Relaxed structures: Pmc21 ScAlN2(010) [wurtzite (10-10)] on I4/mmm Ca4P2O(001)

4 cells of ScAlN2(010) on 3 of Ca4P2O(001), with [100] along [1-10]; the film is strained by −3.6% and −4.6% in the plane and +4.0% along its normal. The learned potential PET-MAD placed the film on the substrate, for up to three pairs of terminations. DFT then relaxed up to 6 Å on each side of the interface, with the rest of the substrate held and the rest of the film rigid, and the same atoms of each slab alone.

The interface (32 Al, 36 Ca, 64 N, 9 O, 18 P and 32 Sc atoms), relaxed in r2SCAN+rVV10:
191
Lattice="4.4829 4.4829 0 -8.9659 4.4829 0 0 0 57.6" pbc="T T F"
Ca 0.002 0.005 6.62
Ca -4.48 4.488 6.62
Ca 0.002 4.488 6.62
P -2.247 2.239 7.069
P 2.236 2.239 7.069
P -2.247 6.722 7.069
Ca -0.003 2.241 9.133
Ca -6.727 4.482 9.13
O -4.484 4.481 9.089
Ca -2.244 4.482 9.13
O -0.001 4.481 9.089
Ca 2.239 4.482 9.13
O 4.482 4.481 9.089
Ca -4.486 6.724 9.133
Ca -0.003 6.724 9.133
P -2.241 2.241 11.19
P 2.242 2.242 11.19
P -2.242 6.724 11.19
Ca 0 0 11.749
Ca -4.483 4.483 11.749
Ca 0 4.483 11.749
Ca -2.241 2.241 14.053
Ca 2.242 2.242 14.053
Ca -2.242 6.724 14.053
P 0 0 14.612
P -4.483 4.483 14.612
P 0 4.483 14.612
Ca -4.483 2.241 16.653
O -2.241 2.241 16.653
Ca 0 2.241 16.653
O 2.242 2.242 16.653
Ca -6.724 4.483 16.653
Ca -2.241 4.483 16.653
Ca 2.241 4.483 16.653
Ca -4.483 6.724 16.653
O -2.242 6.724 16.653
P 0 0 18.694
P -4.483 4.483 18.694
P 0 4.483 18.694
Ca -2.241 2.241 19.253
Ca 2.242 2.242 19.253
Ca -2.242 6.724 19.253
Ca 0 0 21.557
Ca -4.483 4.483 21.557
Ca 0 4.483 21.557
P -2.241 2.241 22.116
P 2.242 2.242 22.116
P -2.242 6.724 22.116
O -0.019 0.018 24.038
Ca -4.467 2.245 23.968
Ca -2.246 4.467 23.968
O -4.445 4.444 24.11
O -0.05 4.532 24.066
Ca 0.046 2.259 24.218
Ca 2.222 4.435 24.218
Ca -6.726 4.524 24.223
Ca -4.527 6.725 24.222
P -6.692 6.69 26.144
P -2.084 2.081 26.248
P -2.565 7.044 26.345
Ca -0.108 0.104 26.782
Ca -3.918 3.911 26.944
Ca -0.752 5.227 26.957
Sc -6.504 4.179 28.74
Sc -4.19 6.495 28.739
Sc -0.721 2.843 28.799
N -2.226 4.46 28.78
Sc 1.632 5.192 28.799
N 0.013 6.698 28.78
N 0.979 1.127 28.93
N 3.345 3.494 28.931
Al 1.97 2.502 29.816
Al -3.614 3.603 29.832
Al -1.403 5.875 29.815
N 0.622 3.85 29.933
N -4.974 4.964 29.862
Al -0.275 0.265 29.994
N -2.748 7.22 29.972
N -1.625 1.615 30.071
N -3.333 3.321 31.638
N -1.072 5.543 31.614
N -6.655 6.643 31.617
Al 0.26 4.212 31.727
Al -5.317 5.306 31.7
N -4.403 8.875 31.731
Al -2.003 1.992 31.81
Al -3.076 7.548 31.763
N -6.217 3.98 32.847
N -3.992 6.206 32.847
Sc 0.955 1.301 32.91
Sc -4.681 2.417 32.896
N -0.633 2.875 32.86
Sc 3.171 3.517 32.91
Sc -2.429 4.669 32.896
N 1.596 5.104 32.86
Sc -1.886 1.873 34.707
Sc 0.355 4.114 34.707
Sc -5.248 5.235 34.707
Sc -3.007 7.477 34.707
N -0.048 0.037 34.761
N 2.193 2.279 34.761
N -3.41 3.399 34.761
N -1.169 5.641 34.761
Al 0.841 1.386 35.774
Al -4.763 2.506 35.774
Al 3.082 3.627 35.774
Al -2.521 4.748 35.774
N -0.491 2.718 35.906
N -6.095 3.839 35.906
N 1.75 4.96 35.906
N -3.853 6.081 35.906
N -2.171 4.403 37.564
N -7.774 5.524 37.564
N 0.071 6.644 37.564
N -5.533 7.765 37.564
Al -0.839 3.068 37.697
Al -6.442 4.189 37.697
Al 1.403 5.31 37.697
Al -4.201 6.43 37.697
N -1.73 1.723 38.711
N 0.511 3.964 38.711
N -5.092 5.085 38.711
N -2.851 7.327 38.711
Sc -0.202 0.192 38.764
Sc 2.039 2.434 38.764
Sc -3.564 3.554 38.764
Sc -1.323 5.796 38.764
N -0.048 0.037 40.914
Sc -1.886 1.873 40.86
N 2.193 2.279 40.914
N -3.41 3.399 40.914
Sc 0.355 4.114 40.86
Sc -5.248 5.235 40.86
N -1.169 5.641 40.914
Sc -3.007 7.477 40.86
Al 0.841 1.386 41.927
Al -4.763 2.506 41.927
Al 3.082 3.627 41.927
Al -2.521 4.748 41.927
N -0.491 2.718 42.059
N -6.095 3.839 42.059
N 1.75 4.96 42.059
N -3.853 6.081 42.059
N -2.171 4.403 43.717
N -7.774 5.524 43.717
N 0.071 6.644 43.717
N -5.533 7.765 43.717
Al -0.839 3.068 43.85
Al -6.442 4.189 43.85
Al 1.403 5.31 43.85
Al -4.201 6.43 43.85
Sc -0.202 0.192 44.916
N -1.73 1.723 44.863
Sc 2.039 2.434 44.916
Sc -3.564 3.554 44.916
N 0.511 3.964 44.863
N -5.092 5.085 44.863
Sc -1.323 5.796 44.916
N -2.851 7.327 44.863
Sc -1.889 1.869 47.004
Sc 0.353 4.11 47.004
Sc -5.251 5.231 47.004
Sc -3.009 7.473 47.004
N -0.054 0.034 47.054
N 2.187 2.276 47.054
N -3.416 3.396 47.054
N -1.175 5.638 47.054
Al 0.832 1.389 48.052
Al -4.772 2.509 48.052
Al 3.073 3.63 48.052
Al -2.53 4.751 48.052
N -0.499 2.719 48.192
N -6.102 3.839 48.192
N 1.743 4.96 48.192
N -3.861 6.081 48.192
N -2.174 4.394 49.852
N -7.777 5.514 49.852
N 0.068 6.635 49.852
N -5.536 7.756 49.852
Al -0.809 3.028 50.023
Al -6.412 4.149 50.023
Al 1.433 5.269 50.023
Al -4.171 6.39 50.023
Sc -0.208 0.186 50.997
N -1.694 1.671 50.976
Sc 2.033 2.427 50.997
Sc -3.571 3.548 50.997
N 0.548 3.912 50.976
N -5.056 5.033 50.976
Sc -1.329 5.789 50.997
N -2.814 7.274 50.976

The strained slab of Pmc21 ScAlN2(010) [wurtzite (10-10)] alone (32 Al, 64 N and 32 Sc atoms), relaxed in r2SCAN+rVV10:
128
Lattice="4.4829 4.4829 0 -8.9659 4.4829 0 0 0 35.84" pbc="T T F"
Sc -0.808 3.033 6.843
Sc -6.412 4.154 6.843
Sc 1.434 5.274 6.843
Sc -4.17 6.395 6.843
N 1.091 1.134 6.873
N 3.332 3.375 6.873
N -2.271 4.496 6.873
N -0.03 6.737 6.873
Al -0.279 0.262 7.824
Al 1.962 2.504 7.824
Al -3.641 3.624 7.824
Al -1.4 5.866 7.824
N -1.642 1.625 7.985
N 0.599 3.866 7.985
N -5.004 4.987 7.985
N -2.763 7.229 7.985
N -3.333 3.317 9.643
N -1.092 5.559 9.643
N -6.695 6.679 9.643
N -4.454 8.921 9.643
Al -2.003 1.987 9.773
Al 0.238 4.229 9.773
Al -5.366 5.349 9.773
Al -3.124 7.591 9.773
Sc 0.91 1.315 10.899
Sc -4.694 2.436 10.899
N -0.658 2.883 10.862
Sc 3.151 3.557 10.899
N -6.261 4.004 10.862
Sc -2.452 4.677 10.899
N 1.584 5.125 10.862
N -4.02 6.245 10.862
Sc -1.909 1.894 12.716
Sc 0.333 4.135 12.716
Sc -5.271 5.256 12.716
Sc -3.029 7.497 12.716
N -0.071 0.058 12.77
N 2.171 2.3 12.77
N -3.433 3.42 12.77
N -1.191 5.662 12.77
Al 0.818 1.406 13.783
Al -4.785 2.527 13.783
Al 3.06 3.648 13.783
Al -2.544 4.769 13.783
N -0.513 2.739 13.915
N -6.117 3.86 13.915
N 1.728 4.981 13.915
N -3.876 6.101 13.915
N -2.193 4.424 15.573
N -7.797 5.544 15.573
N 0.048 6.665 15.573
N -5.555 7.786 15.573
Al -0.861 3.089 15.706
Al -6.465 4.21 15.706
Al 1.38 5.33 15.706
Al -4.223 6.451 15.706
N -1.752 1.744 16.719
N 0.489 3.985 16.719
N -5.114 5.106 16.719
N -2.873 7.347 16.719
Sc -0.224 0.213 16.773
Sc 2.017 2.454 16.773
Sc -3.586 3.575 16.773
Sc -1.345 5.817 16.773
N -0.071 0.058 18.923
Sc -1.909 1.894 18.869
N 2.171 2.3 18.923
N -3.433 3.42 18.923
Sc 0.333 4.135 18.869
Sc -5.271 5.256 18.869
N -1.191 5.662 18.923
Sc -3.029 7.497 18.869
Al 0.818 1.406 19.935
Al -4.785 2.527 19.935
Al 3.06 3.648 19.935
Al -2.544 4.769 19.935
N -0.513 2.739 20.067
N -6.117 3.86 20.067
N 1.728 4.981 20.067
N -3.876 6.101 20.067
N -2.193 4.424 21.726
N -7.797 5.544 21.726
N 0.048 6.665 21.726
N -5.555 7.786 21.726
Al -0.861 3.089 21.858
Al -6.465 4.21 21.858
Al 1.38 5.33 21.858
Al -4.223 6.451 21.858
Sc -0.224 0.213 22.925
N -1.752 1.744 22.872
Sc 2.017 2.454 22.925
Sc -3.586 3.575 22.925
N 0.489 3.985 22.872
N -5.114 5.106 22.872
Sc -1.345 5.817 22.925
N -2.873 7.347 22.872
Sc -1.911 1.89 25.013
Sc 0.331 4.131 25.013
Sc -5.273 5.252 25.013
Sc -3.032 7.493 25.013
N -0.076 0.055 25.063
N 2.165 2.296 25.063
N -3.439 3.417 25.063
N -1.197 5.659 25.063
Al 0.81 1.41 26.061
Al -4.794 2.53 26.061
Al 3.051 3.651 26.061
Al -2.553 4.772 26.061
N -0.521 2.739 26.2
N -6.125 3.86 26.2
N 1.72 4.981 26.2
N -3.883 6.102 26.2
N -2.196 4.414 27.86
N -7.8 5.535 27.86
N 0.045 6.656 27.86
N -5.558 7.777 27.86
Al -0.831 3.049 28.032
Al -6.435 4.169 28.032
Al 1.41 5.29 28.032
Al -4.194 6.411 28.032
Sc -0.231 0.207 29.006
N -1.716 1.692 28.985
Sc 2.011 2.448 29.006
Sc -3.593 3.569 29.006
N 0.525 3.933 28.985
N -5.078 5.054 28.985
Sc -1.351 5.81 29.006
N -2.837 7.295 28.985
